Relaxed point defects in AlGa3O6 (R3)

Each is one defect in a periodic cell, named by the atoms that it adds and removes. Nearby atoms may have rearranged, and its site needn't be the most stable one. Unless it was free, the lattice is the bulk crystal's, which may come from another functional.

F in place of one O atom (Al8FGa24O47, charge +1), loosely relaxed in r2SCAN:
80
Lattice="-4.9287 -8.5367 0 -9.8573 0 0 -4.9287 -2.8456 -8.8837" pbc="T T T"
F -10.611 -10.021 -8.015
O -15.5 -9.891 -8.007
O -13.252 -8.491 -7.999
O -8.381 -8.491 -8.02
O -10.651 -7.305 -8.002
O -15.603 -7.249 -8.005
O -13.019 -5.635 -8.013
O -8.102 -5.625 -8.011
O -10.795 -4.207 -8.018
O -5.855 -4.21 -8.022
O -13.154 -2.987 -8.023
O -8.207 -2.972 -8.01
Ga -17.262 -9.971 -7.245
Ga -14.775 -5.691 -7.23
Ga -9.859 -5.678 -7.234
Ga -12.454 -9.973 -7.131
Ga -14.824 -8.516 -6.601
Ga -12.322 -4.271 -6.609
Ga -7.393 -4.28 -6.608
Ga -9.82 -8.445 -6.533
O -8.899 -9.931 -5.789
O -16.529 -8.685 -5.757
O -11.561 -8.708 -5.782
O -11.32 -5.678 -5.763
O -6.389 -5.666 -5.752
O -14.033 -4.422 -5.754
O -9.107 -4.409 -5.752
O -11.619 -2.696 -5.761
O -6.688 -2.694 -5.764
O -13.823 -9.917 -5.715
O -14.065 -6.972 -5.748
O -9.11 -6.923 -5.732
Ga -12.319 -7.11 -4.961
Ga -9.877 -2.847 -4.956
Ga -4.934 -2.844 -4.971
Ga -7.371 -7.095 -4.937
Al -7.4 -9.953 -4.46
Al -14.776 -5.683 -4.453
Al -9.848 -5.677 -4.443
Al -7.395 -1.425 -4.418
O -13.025 -8.458 -3.567
O -8.103 -8.466 -3.573
O -10.792 -7.051 -3.581
O -5.856 -7.047 -3.564
O -13.138 -5.82 -3.559
O -8.199 -5.819 -3.553
O -10.566 -4.199 -3.569
O -5.635 -4.197 -3.569
O -8.329 -2.787 -3.565
O -3.406 -2.773 -3.585
O -10.682 -1.559 -3.575
O -5.745 -1.548 -3.573
Ga -14.79 -8.545 -2.824
Ga -9.854 -8.525 -2.788
Ga -12.317 -4.257 -2.799
Ga -7.385 -4.267 -2.785
Ga -12.322 -7.112 -2.165
Ga -7.388 -7.121 -2.16
Ga -9.846 -2.864 -2.17
Ga -4.924 -2.819 -2.186
O -11.328 -8.517 -1.312
O -6.384 -8.528 -1.307
O -14.05 -7.268 -1.278
O -9.101 -7.271 -1.307
O -11.609 -5.552 -1.298
O -6.646 -5.581 -1.273
O -8.846 -4.264 -1.303
O -3.904 -4.203 -1.328
O -11.553 -3.002 -1.31
O -6.618 -3.028 -1.3
O -9.107 -1.299 -1.342
O -4.206 -1.272 -1.309
Ga -4.871 -5.62 -0.604
Ga -9.858 -5.695 -0.521
Ga -7.365 -1.444 -0.526
Ga -2.465 -1.431 -0.528
Al -9.817 -0.099 -0.09
Al -9.858 -8.533 -0.017
Al -12.308 -4.262 -0.01
Al -7.386 -4.289 0.001
